Relaxed structures: amorphous SiO2/HfO2 with an oxide layer of 75% Zr and 25% W

Each slab has the added oxide between SiO2 below and HfO2 above. Learned potentials melted, quenched and relaxed it. DFT then relaxed only its middle, for up to 12 steps.

A slab (Hf24O114Si24W2Zr6), relaxed in r2SCAN:
170
Lattice="10.5 0 0 0 10.5 0 0 0 30" pbc="T T F"
O 9.397 2.346 5.415
O 0.727 4.237 5.448
O 8.346 4.826 5.421
Si 9.644 3.925 5.816
O 1.41 1.772 5.884
O 10.32 10.194 5.905
O 6.551 6.678 6.028
O 3.377 3.662 6.092
Si 10.37 1.303 6.2
Si 1.814 3.294 6.295
O 2.364 9.515 6.409
Si 7.235 5.285 6.538
O 4.699 8.564 6.633
O 6.019 4.172 6.683
Si 0.819 9.331 6.86
O 4.219 6.012 6.953
Si 5.361 7.169 7.02
Si 4.443 4.417 7.076
O 0.429 7.787 7.189
O 9.6 4.135 7.403
Si 3.451 9.07 7.537
O 9.992 1.498 7.782
O 1.483 3.366 7.893
O 7.773 5.666 8.047
O 2.749 7.837 8.375
O 0.869 9.965 8.36
Si 0.24 4.218 8.522
Si 1.226 7.245 8.537
O 5.928 7.349 8.548
O 4.053 10.207 8.54
O 4.112 3.984 8.6
O 0.948 5.666 8.633
Si 10.428 0.563 9.035
Si 7.157 6.543 9.279
O 9.032 0.059 9.681
O 6.422 9.944 9.677
O 9.967 3.897 9.865
O 0.683 7.806 9.933
O 8.267 7.495 10.03
Si 4.813 9.867 9.951
O 0.803 1.304 10.175
Si 3.732 4.218 10.176
O 3.554 5.825 10.43
Si 7.666 0.042 10.545
O 6.635 5.6 10.533
O 2.362 3.389 10.562
O 4.375 8.436 10.591
O 4.425 0.555 10.966
O 7.218 1.434 11.22
O 4.829 3.602 11.184
Si 1.401 2.304 11.289
Si 10.068 4.379 11.402
Si 3.753 7.151 11.364
Si 0.783 7.262 11.444
O 0.487 5.677 11.575
Si 8.499 8.011 11.595
O 7.913 9.494 11.777
Zr 5.42 1.883 11.963
O 8.599 4.586 11.976
Si 7.262 5.497 12.04
O 2.281 7.538 11.975
O 0.228 3.106 12.101
O 10.03 8.016 12.133
O 7.67 6.978 12.524
O 2.009 1.53 12.575
O 4.771 6.765 12.57
O 6.568 4.718 13.322
O 10.354 0.266 13.615
O 5.07 1.266 13.769
Si 1.13 1.206 13.928
O 7.682 2.2 14.219
Si 4.676 7.156 14.162
O 4.147 8.688 14.205
W 7.279 3.814 14.83
Zr 8.805 0.487 14.888
O 2.33 0.598 14.877
O 0.412 2.356 14.911
O 3.705 6.061 14.855
O 6.126 7.174 14.926
O 7.12 10.012 14.85
Zr 5.147 10.191 14.966
O 3.254 3.069 15.5
O 8.732 4.192 15.773
O 5.925 3.709 15.901
O 9.546 9.292 15.858
Si 2.917 1.604 16.021
Zr 3.647 4.801 16.355
O 0.998 7.467 16.351
O 4.287 0.888 16.526
O 9.02 1.356 16.757
Zr 10.483 2.822 16.837
Zr 6.568 7.589 16.831
O 8.633 6.92 16.931
O 5.399 9.216 16.928
O 1.691 4.813 16.992
W 10.082 8.094 17.05
O 1.714 1.635 17.152
O 5.242 6.056 17.161
O 7.575 9.245 18.31
Hf 5.01 0.131 18.424
O 10.479 9.447 18.399
O 10.073 4.2 18.467
O 3.674 4.296 18.557
O 3.182 9.571 18.603
Hf 8.601 0.425 18.844
O 6.779 1.346 18.758
O 10.413 1.624 18.814
O 6.932 4.358 18.806
Hf 1.681 5.583 18.841
O 10.431 6.867 18.782
O 3.315 6.794 18.87
O 6.887 6.881 18.897
O 3.531 1.509 18.952
Hf 1.755 0.477 19.064
Hf 8.575 5.537 19.125
Hf 5.184 5.624 19.192
O 5.283 9.396 20.029
O 1.627 4.161 20.226
Hf 3.373 8.283 20.228
Hf 6.826 2.894 20.273
Hf 3.516 3.007 20.281
Hf 10.351 3.044 20.302
Hf 7.054 8.393 20.253
Hf 10.466 8.298 20.351
O 1.586 9.507 20.514
O 8.775 9.561 20.474
O 8.613 1.694 20.618
O 5.163 4.193 20.633
O 8.707 4.244 20.631
O 1.653 1.701 20.723
O 1.61 6.957 20.741
O 8.685 6.952 20.704
O 5.188 1.718 20.799
O 5.116 6.988 20.758
O 3.408 2.853 22.39
O 6.908 2.855 22.391
O 10.402 2.857 22.393
O 3.407 8.105 22.402
O 6.909 8.107 22.404
O 10.401 8.109 22.405
O 3.409 0.326 22.588
O 6.91 0.327 22.591
O 10.409 0.329 22.591
O 3.41 5.58 22.594
O 6.912 5.58 22.596
O 10.41 5.582 22.598
Hf 1.659 1.442 22.874
Hf 5.161 1.442 22.874
Hf 8.659 1.445 22.876
Hf 1.66 6.695 22.888
Hf 5.162 6.693 22.887
Hf 8.659 6.698 22.891
Hf 3.41 4.104 23.977
Hf 6.911 4.104 23.979
Hf 10.41 4.106 23.98
Hf 3.41 9.36 23.983
Hf 6.91 9.36 23.985
Hf 10.409 9.361 23.986
O 1.659 2.812 24.344
O 5.16 2.811 24.346
O 1.661 0.007 24.405
O 5.159 0.007 24.405
O 8.66 0.009 24.408
O 8.658 2.812 24.351
O 1.663 5.252 24.41
O 5.16 5.251 24.409
O 8.661 5.253 24.412
O 1.657 8.066 24.358
O 5.159 8.065 24.359
O 8.657 8.066 24.366

A slab (Hf24O114Si24W2Zr6), relaxed in r2SCAN:
170
Lattice="10.5 0 0 0 10.5 0 0 0 30" pbc="T T F"
O 9.19 0.723 5.338
O 6.332 1.3 5.317
O 3.861 0.31 5.481
O 1.359 10.039 5.564
O 3.289 8.157 5.744
O 3.444 5.372 5.897
Si 7.74 1.018 6.092
Si 2.856 9.693 6.127
Si 10.483 0.13 6.209
Si 4.929 1.329 6.171
O 4.402 2.863 6.251
Si 3.821 6.833 6.523
O 5.456 6.79 6.54
Si 3.469 4.04 6.846
O 7.414 4.981 6.81
O 1.947 3.514 6.896
O 8.003 7.577 6.906
O 7.447 10.14 6.873
O 9.841 3.925 7.044
O 0.426 1.409 7.079
O 7.867 2.301 7.078
O 9.927 9.384 7.082
Si 6.879 6.454 7.235
Si 0.567 2.962 7.47
Si 8.284 3.799 7.506
Si 8.409 9.022 7.511
O 5.157 0.792 7.705
O 3.045 9.826 7.757
O 3.082 6.84 8.002
O 3.98 4.497 8.351
O 5.314 8.679 8.525
Si 4.472 10.071 8.53
O 6.716 6.516 8.854
O 0.556 2.949 9.089
O 8.104 3.951 9.098
O 8.279 9.181 9.103
Si 3.46 5.826 9.193
Si 5.758 7.557 9.638
O 4.53 6.633 10.138
O 4.323 10.406 10.084
O 2.382 1.588 10.218
O 2.232 5.533 10.17
Si 0.989 2.342 10.52
Si 7.91 3.943 10.695
Si 8.1 8.835 10.66
O 4.858 2.353 10.842
Si 3.757 1.17 10.901
O 6.577 8.255 10.852
O 10.446 1.204 11.057
O 9.166 7.719 11.125
O 8.16 2.429 11.239
O 6.45 4.316 11.317
O 8.95 5.029 11.259
O 8.272 10.235 11.447
Si 8.993 1.147 11.744
O 1.172 3.433 11.697
Si 5.208 3.485 11.95
Si 9.385 6.386 12.032
Zr 2.074 5.153 12.074
O 3.96 4.404 12.315
O 3.614 0.745 12.446
O 0.408 6.225 12.487
O 8.369 6.578 13.292
O 9.048 1.202 13.378
O 5.604 2.657 13.369
O 2.944 6.655 13.577
Zr 4.944 0.57 13.866
O 6.605 10.038 13.943
O 3.955 9.316 14.383
O 9.719 9.081 14.569
Si 8.963 1.804 14.844
Si 8.148 6.124 14.816
O 9.902 3.084 14.919
O 7.06 4.94 14.92
W 3.228 7.773 14.911
Zr 5.81 3.523 15.321
Zr 7.758 9.299 15.314
O 7.482 2.145 15.445
O 9.573 5.658 15.446
O 1.328 0.492 15.51
O 1.453 4.484 15.542
O 4.794 1.499 15.644
O 7.582 7.398 15.633
O 4.071 4.375 15.726
O 1.618 8.201 15.761
Si 10.365 4.32 15.854
W 0.374 9.604 15.851
O 9.184 0.626 16.005
O 4.277 7.089 16.068
Si 2.698 4.314 16.57
O 6.937 9.934 17.037
O 2.802 2.872 17.384
O 6.177 3.02 17.416
O 10.07 3.962 17.392
Zr 7.507 1.346 17.486
Hf 4.22 1.47 17.528
O 10.18 9.282 17.472
O 3.359 10.255 17.707
O 2.439 5.27 17.854
O 5.75 0.726 18.791
O 8.366 0.131 19.113
O 8.178 2.603 19.12
O 8.068 5.187 19.197
O 4.806 5.296 19.22
O 1.155 0.126 19.334
O 4.523 2.742 19.316
Hf 9.775 3.964 19.332
O 1.228 8.051 19.265
O 8.241 8.075 19.287
O 4.748 8.317 19.306
Hf 2.997 4.099 19.404
Hf 2.842 9.325 19.366
Zr 6.581 9.319 19.41
O 1.166 3.107 19.5
Hf 6.389 4.096 19.475
Hf 10.016 9.367 19.562
O 10.175 5.595 20.485
O 3.232 0.302 20.678
Hf 8.196 6.648 20.709
Hf 4.743 6.753 20.707
Hf 4.869 1.428 20.832
Hf 8.271 1.364 20.832
Hf 1.25 1.544 20.776
O 2.822 5.592 20.758
Hf 1.241 6.83 20.844
O 6.452 5.55 21.03
O 6.534 0.169 21.052
O 9.958 0.279 21.103
O 6.497 2.831 21.156
O 9.837 2.82 21.188
O 6.498 8.028 21.168
O 2.984 8.092 21.235
O 9.969 8.055 21.245
O 2.983 2.783 21.287
O 1.227 1.671 22.89
O 4.724 1.672 22.892
O 8.226 1.671 22.891
O 1.228 6.922 22.895
O 4.725 6.921 22.895
O 8.223 6.923 22.895
O 1.224 4.193 23.083
O 4.725 4.194 23.088
O 8.226 4.194 23.086
O 1.225 9.443 23.086
O 4.728 9.446 23.084
O 8.224 9.443 23.089
Hf 2.974 3.076 23.376
Hf 6.475 3.076 23.376
Hf 9.975 3.075 23.375
Hf 2.976 8.326 23.379
Hf 6.474 8.325 23.381
Hf 9.975 8.325 23.38
Hf 1.226 0.41 24.472
Hf 4.727 0.41 24.473
Hf 8.226 0.409 24.474
Hf 1.226 5.659 24.474
Hf 4.724 5.66 24.477
Hf 8.225 5.66 24.474
O 2.974 1.7 24.848
O 6.476 1.694 24.843
O 9.975 1.696 24.844
O 9.975 6.947 24.849
O 2.972 4.508 24.902
O 6.476 4.504 24.905
O 9.976 4.506 24.903
O 6.472 6.945 24.851
O 2.975 6.95 24.851
O 2.977 9.76 24.901
O 6.474 9.754 24.91
O 9.976 9.756 24.906

A slab (Hf24O114Si24W2Zr6), relaxed in r2SCAN:
170
Lattice="10.5 0 0 0 10.5 0 0 0 30" pbc="T T F"
O 3.067 4.83 5.437
O 4.667 7.1 5.505
O 5.625 4.54 5.557
O 2.52 8.545 5.632
O 5.421 1.825 5.818
O 1.335 2.779 5.847
O 4.965 9.688 5.95
O 0.708 10.421 5.889
Si 4.436 5.567 5.951
O 0.04 7.7 5.967
O 9.241 5.176 6.077
Si 4.02 8.399 6.241
O 3.071 0.876 6.338
O 7.597 3.036 6.316
Si 1.106 8.886 6.349
Si 5.995 3.208 6.422
Si 1.522 1.25 6.452
Si 2.011 4.146 6.479
Si 4.64 0.647 6.583
Si 10.241 6.297 6.745
O 1.077 5.396 6.933
Si 8.636 4.002 7.047
O 4.352 5.691 7.572
O 9.753 3.099 7.788
O 2.792 3.655 7.832
O 5.402 3.393 7.946
O 3.855 8.33 7.871
O 1.115 1.322 7.997
O 1.316 8.785 7.976
O 5.012 0.699 8.168
O 7.817 4.798 8.203
O 9.558 6.74 8.164
Si 4.153 4.334 8.431
Si 10.461 2.067 8.806
Si 2.661 8.774 8.893
Si 8.626 5.834 9.133
O 5.816 8.918 9.267
Si 4.886 10.26 9.466
O 9.38 1.16 9.581
O 3.248 10.107 9.569
O 7.652 6.998 9.679
O 0.806 2.946 9.9
O 3.982 4.49 10.026
O 2.49 7.763 10.136
Si 6.38 7.747 10.241
O 9.233 5.125 10.463
O 5.267 6.611 10.498
O 5.313 0.243 10.949
Si 9.402 0.678 11.147
O 10.128 9.716 11.073
Si 4.422 5.476 11.248
Si 0.859 2.933 11.496
O 6.666 8.496 11.649
Si 2.878 7.839 11.723
O 7.937 0.74 11.81
O 10.093 7.163 11.842
Si 9.859 5.571 11.899
O 10.283 1.799 11.961
O 3.206 6.256 12.034
O 0.571 4.464 12.082
Si 5.528 9.577 12.096
O 4.133 8.752 12.192
O 2.212 2.642 12.335
Si 0.033 8.685 12.284
O 5.229 4.657 12.368
O 1.635 8.488 12.505
O 6.048 2.28 12.972
Si 7.104 1.057 13.203
O 9.038 5.33 13.294
O 6.072 10.287 13.427
O 9.93 9.475 13.542
Si 5.476 3.643 13.61
Zr 2.031 3.369 14.18
O 8.142 1.229 14.4
O 4.069 3.629 14.519
O 6.584 4.079 14.67
O 0.037 7.152 14.692
O 0.697 1.934 14.845
O 0.653 4.595 15.009
Zr 9.857 0.265 15.063
W 9.471 5.748 15.091
O 7.795 6.132 15.499
O 8.374 9.29 15.89
O 0.743 9.731 16.094
O 9.135 4.135 16.28
O 2.327 3.215 16.381
Zr 7.098 4.287 16.533
Hf 0.793 7.844 16.503
Hf 0.289 3.015 16.567
O 9.594 1.445 16.918
O 5.911 8.043 16.924
O 5.682 2.865 17.049
Hf 4.052 3.992 17.002
O 5.511 5.46 16.987
O 9.777 6.557 16.954
O 2.335 6.779 16.99
O 6.186 0.233 17.195
W 7.179 9.243 17.18
O 0.671 2.675 18.608
O 3.834 2.656 18.64
O 7.668 5.153 18.625
O 7.631 7.795 18.598
O 0.573 7.937 18.637
O 8.138 10.135 18.649
O 3.781 5.155 18.707
Zr 5.764 6.654 18.734
Hf 5.634 1.502 18.78
O 7.572 2.355 18.813
O 0.676 0.14 18.924
O 3.951 0.149 18.867
O 0.607 5.337 18.885
O 4.081 7.733 18.869
Zr 9.382 1.331 19.004
Zr 9.377 6.54 19.01
Hf 2.308 6.673 19.029
Hf 2.296 1.325 19.259
Hf 7.551 3.896 20.265
Hf 0.571 9.22 20.341
Hf 4.154 9.206 20.302
O 5.716 2.863 20.388
Hf 0.578 3.997 20.354
Hf 4.018 4.01 20.377
O 5.92 8.1 20.439
Hf 7.641 9.165 20.388
O 9.38 2.843 20.461
O 9.365 8.019 20.516
O 2.304 8.146 20.515
O 5.959 0.148 20.555
O 2.287 2.815 20.646
O 5.78 5.386 20.592
O 9.275 5.334 20.744
O 9.327 0.115 20.801
O 2.35 5.393 20.803
O 2.347 0.127 20.854
O 0.588 4.244 22.437
O 4.085 4.242 22.438
O 7.585 4.243 22.436
O 0.587 9.494 22.435
O 4.085 9.492 22.436
O 7.587 9.493 22.433
O 0.588 1.521 22.63
O 4.088 1.52 22.63
O 7.586 1.52 22.629
O 0.588 6.77 22.63
O 4.087 6.769 22.633
O 7.588 6.769 22.629
Hf 2.337 0.407 22.92
Hf 5.836 0.407 22.919
Hf 9.337 0.407 22.918
Hf 2.336 5.656 22.922
Hf 5.837 5.656 22.921
Hf 9.338 5.656 22.921
Hf 0.588 2.992 24.019
Hf 4.087 2.991 24.021
Hf 7.587 2.992 24.02
Hf 0.587 8.243 24.02
Hf 4.088 8.242 24.02
Hf 7.588 8.242 24.017
O 2.338 1.845 24.444
O 5.837 1.846 24.444
O 9.336 1.845 24.443
O 2.334 4.287 24.396
O 5.837 4.288 24.395
O 9.337 4.285 24.393
O 2.337 7.096 24.445
O 5.839 7.097 24.443
O 9.337 7.095 24.445
O 2.335 9.537 24.393
O 5.838 9.538 24.393
O 9.335 9.536 24.39

A slab (Hf24O114Si24W2Zr6), relaxed in r2SCAN:
170
Lattice="10.5 0 0 0 10.5 0 0 0 30" pbc="T T F"
O 4.816 9.271 5.378
O 5.303 1.534 5.504
O 2.946 6.941 5.601
O 7.318 10.379 5.589
O 1.127 8.597 5.692
O 5.71 4.229 5.805
Si 5.718 0.02 5.952
O 1.994 0.681 6.021
O 5.503 6.865 6.086
Si 4.252 7.87 6.094
O 0.053 6.23 6.168
O 7.854 5.862 6.304
Si 1.434 7.113 6.287
O 9.991 10.393 6.295
Si 5.011 2.874 6.386
O 3.381 3.003 6.352
O 0.699 2.908 6.461
Si 1.025 9.971 6.52
Si 8.499 0.38 6.601
O 8.59 2.023 6.579
Si 6.28 5.552 6.592
Si 2.096 2.129 6.777
Si 9.253 5.872 7.136
Si 9.8 2.844 7.309
O 5.594 0.103 7.575
O 3.852 8.416 7.561
O 9.397 4.352 7.675
O 5.571 2.79 7.931
O 1.685 7.072 7.906
O 8.112 10.235 8.044
O 1.512 9.627 8.05
O 6.005 5.307 8.193
O 2.183 1.842 8.382
O 9.069 6.907 8.399
Si 2.499 8.381 8.442
O 10.091 1.973 8.645
Si 6.66 10.375 8.757
Si 5.738 3.947 9.07
Si 0.962 2.026 9.514
O 6.385 8.949 9.451
O 7.131 3.613 9.809
O 6.683 0.933 9.949
Si 9.407 7.26 9.966
O 2.963 8.089 9.991
O 4.503 3.972 10.077
O 10.243 8.675 10.14
O 0.939 0.673 10.434
O 0.827 3.425 10.372
O 10.299 6.02 10.502
O 8.027 7.534 10.864
Si 6.662 8.418 10.938
Si 10.4 10.061 10.995
O 8.971 0.271 11.18
Si 10.481 4.561 11.264
Si 3.733 7.413 11.27
O 5.315 7.682 11.348
Si 7.447 0.737 11.37
Si 7.415 3.685 11.403
O 3.66 5.83 11.538
O 8.942 4.111 11.567
Si 4.642 4.526 11.607
O 6.264 4.762 11.879
O 7.28 2.173 12.036
O 6.717 9.806 11.972
O 0.482 9.633 12.476
O 3.017 8.126 12.563
O 4.252 3.404 12.672
O 0.653 4.801 12.681
W 1.619 8.7 13.6
Si 6.237 9.852 13.905
O 4.825 0.081 14.083
O 6.056 8.278 14.092
Si 4.918 3.516 14.197
O 7.513 0.232 14.265
O 0.833 7.316 14.251
O 6.444 3.136 14.352
Zr 10.388 4.739 14.594
O 9.153 3.33 14.654
O 4.569 5.052 14.653
O 2.347 9.646 14.85
O 3.893 2.67 15.169
Zr 7.747 2.003 15.5
Zr 4.988 7.202 15.564
O 1.372 4.423 15.841
Zr 4.004 0.614 15.928
O 9.698 5.885 16.137
O 6.52 6.325 16.216
O 9.569 1.159 16.272
O 5.915 1.299 16.274
Hf 3.384 4.438 16.348
O 3.302 6.41 16.348
O 1.922 1.556 16.4
O 4.762 8.929 16.682
O 0.835 9.739 17.143
Hf 8.083 6.213 17.346
W 0.502 1.015 17.358
O 7.655 2.893 17.39
O 4.88 3.992 17.49
Zr 0.907 5.702 17.562
O 8.322 8.034 17.777
O 4.239 0.685 17.949
Zr 5.577 2.34 18.093
O 1.473 7.363 18.177
O 2.389 4.541 18.369
O 10.246 2.444 18.588
Hf 5.015 9.257 18.703
O 7.169 5.192 18.826
O 9.771 5.308 18.759
O 1.666 0.827 18.97
O 6.811 10.274 19.036
Hf 1.249 9.138 19.097
O 9.909 10.387 19.089
Hf 8.48 3.485 19.226
O 5.676 7.567 19.481
Hf 8.499 8.936 19.542
O 3.215 9.301 19.542
O 4.016 2.479 19.776
O 6.611 2.697 19.77
O 10.366 8.035 20.09
Hf 2.921 4.1 20.308
Hf 3.121 0.815 20.496
Hf 0.074 1.321 20.545
Hf 6.458 6.057 20.512
Hf 6.887 0.964 20.739
O 8.734 2.117 20.699
Hf 9.96 6.18 20.713
O 8.109 7.292 20.655
O 1.711 2.474 20.911
O 4.998 0.043 20.961
O 4.737 4.95 20.992
O 1.235 5.132 20.996
O 8.4 4.81 21.05
O 1.32 10.219 21.117
O 8.303 10.119 21.188
O 3.111 0.935 22.741
O 6.607 0.931 22.742
O 10.111 0.93 22.747
O 3.113 6.184 22.748
O 6.609 6.181 22.751
O 10.108 6.18 22.751
O 3.106 3.658 22.943
O 6.607 3.657 22.942
O 10.112 3.654 22.942
O 3.107 8.909 22.946
O 6.61 8.903 22.941
O 10.108 8.905 22.938
Hf 1.359 4.769 23.235
Hf 4.857 4.771 23.236
Hf 8.361 4.77 23.233
Hf 1.357 10.021 23.227
Hf 4.86 10.018 23.229
Hf 8.358 10.019 23.228
Hf 3.108 2.181 24.328
Hf 6.607 2.183 24.326
Hf 10.109 2.184 24.329
Hf 3.108 7.434 24.332
Hf 6.61 7.432 24.333
Hf 10.109 7.437 24.33
O 1.366 0.888 24.701
O 4.86 0.888 24.7
O 8.352 0.891 24.698
O 1.365 6.141 24.704
O 4.859 6.138 24.71
O 8.361 6.14 24.706
O 1.357 3.328 24.761
O 4.854 3.329 24.756
O 8.36 3.33 24.753
O 1.354 8.582 24.755
O 4.86 8.578 24.754
O 8.36 8.582 24.754

A slab (Hf24O114Si24W2Zr6), relaxed in r2SCAN:
170
Lattice="10.5 0 0 0 10.5 0 0 0 30" pbc="T T F"
O 3.835 1.949 5.48
O 5.42 7.312 5.479
O 7.179 9.641 5.64
O 4.566 9.791 5.562
O 4.214 4.76 5.727
O 2.009 0.063 5.913
O 2.869 7.014 6.018
O 0.617 8.298 5.97
Si 5.799 8.831 6.045
O 9.753 10.49 5.972
Si 3.579 0.453 6.123
O 0.619 5.64 6.106
Si 4.319 6.324 6.222
O 7.817 1.751 6.329
Si 3.627 3.347 6.326
Si 8.202 0.136 6.452
O 2.006 3.444 6.504
Si 0.658 9.84 6.468
O 9.778 3.491 6.614
Si 1.352 7.005 6.566
Si 0.667 4.243 6.936
Si 8.435 2.931 7.314
O 5.976 8.555 7.638
O 3.978 0.544 7.701
O 4.425 3.103 7.722
O 7.401 4.099 7.837
O 4.625 6.351 7.825
O 8.092 10.269 8.047
O 0.725 9.852 8.077
O 1.272 7.04 8.2
O 0.771 4.534 8.535
Si 4.677 1.736 8.56
O 8.822 2.155 8.681
Si 5.634 7.336 8.651
O 6.238 1.427 8.884
Si 7.788 0.97 9.095
O 6.863 6.361 9.101
Si 6.932 4.709 9.305
Si 1.086 5.899 9.325
Si 1.113 9.946 9.645
O 2.708 9.659 9.781
O 4.918 8.061 9.902
O 3.899 1.764 10.017
O 5.715 4.033 9.999
O 0.468 0.846 10.21
O 8.318 4.485 10.207
O 2.447 5.792 10.216
O 10.382 6.261 10.342
O 8.262 0.559 10.571
Si 3.833 8.917 10.694
O 0.564 8.894 10.789
Si 9.683 1.049 11.211
Si 4.021 1.182 11.488
O 4.555 10.143 11.497
Si 8.629 3.926 11.649
O 9.56 2.583 11.695
Si 2.693 6.319 11.717
O 3.163 7.876 11.749
Si 10.247 6.31 11.95
Si 0.053 9.046 12.328
O 9.903 0.018 12.469
O 2.69 1.216 12.458
O 7.24 3.65 12.457
O 9.398 5.071 12.514
O 1.271 6.2 12.528
O 9.629 7.718 12.51
O 4.954 2.055 12.552
O 3.702 5.434 12.622
Si 6.456 2.417 13.035
O 7.312 1.054 13.098
O 1.127 8.987 13.57
Zr 3.056 1.582 14.344
Hf 3.713 5.481 14.542
O 6.345 2.65 14.688
O 5.601 6.309 14.711
O 3.788 3.421 14.775
O 2.671 7.121 14.845
O 1.286 2.335 14.871
Si 1.971 8.567 14.863
Zr 7.414 0.673 15.017
O 3.038 9.826 15.117
O 6.045 9.794 15.273
O 9.218 0.003 15.402
O 9.446 3.267 16.063
O 4.149 1.359 16.279
O 1.04 8.574 16.253
Zr 5.311 3.083 16.376
W 0.562 2.914 16.451
W 5.872 6.428 16.485
Zr 4.612 9.806 16.545
O 4.426 5.032 16.598
O 1.53 4.42 16.757
O 7.238 7.59 16.816
O 4.592 7.77 16.83
O 6.867 1.459 16.855
O 6.857 4.802 16.893
Hf 10.214 9.885 16.878
O 0.862 1.04 17.035
O 8.604 9.823 18.324
O 3.233 9.874 18.435
O 0.523 2.933 18.544
O 5.921 9.831 18.495
O 3.052 2.831 18.639
O 5.748 2.931 18.578
O 8.322 2.888 18.721
O 0.675 6.411 18.679
O 3.149 6.35 18.679
O 5.889 6.391 18.675
Hf 7.213 1.168 18.801
O 8.409 6.33 18.759
O 0.701 9.735 18.769
Zr 2.006 1.093 18.94
Hf 1.974 4.676 18.856
Hf 7.303 8.07 18.87
Hf 7.268 4.627 18.955
Zr 2.019 8.023 18.958
Hf 4.649 9.851 20.133
Hf 4.515 2.864 20.173
Hf 9.782 2.873 20.178
Hf 4.56 6.343 20.184
Hf 9.856 6.341 20.186
Hf 9.824 9.846 20.233
O 8.729 1.033 20.301
O 3.486 1.044 20.395
O 3.458 4.599 20.383
O 3.484 8.156 20.385
O 8.73 8.172 20.368
O 6.013 1.104 20.527
O 8.743 4.595 20.487
O 0.773 1.147 20.579
O 0.773 4.578 20.57
O 5.991 4.608 20.603
O 6.033 8.151 20.569
O 0.793 8.073 20.652
O 4.883 2.866 22.283
O 10.137 2.85 22.284
O 4.886 6.356 22.283
O 10.141 6.353 22.285
O 4.884 9.854 22.276
O 10.134 9.859 22.279
O 2.161 2.86 22.482
O 7.411 2.86 22.477
O 2.164 6.357 22.479
O 7.416 6.354 22.472
O 2.161 9.859 22.471
O 7.408 9.855 22.482
Hf 1.046 1.108 22.765
Hf 6.298 1.108 22.764
Hf 1.048 4.608 22.77
Hf 6.295 4.608 22.768
Hf 1.048 8.108 22.762
Hf 6.297 8.103 22.764
Hf 3.632 2.859 23.869
Hf 8.882 2.855 23.866
Hf 3.633 6.358 23.868
Hf 8.881 6.354 23.866
Hf 3.632 9.857 23.859
Hf 8.884 9.855 23.864
O 4.924 1.109 24.231
O 10.175 1.103 24.238
O 4.926 4.611 24.242
O 10.175 4.603 24.24
O 4.926 8.108 24.235
O 10.175 8.11 24.232
O 2.485 1.106 24.29
O 7.735 1.109 24.292
O 2.484 4.611 24.299
O 7.734 4.608 24.294
O 2.485 8.112 24.289
O 7.735 8.101 24.292
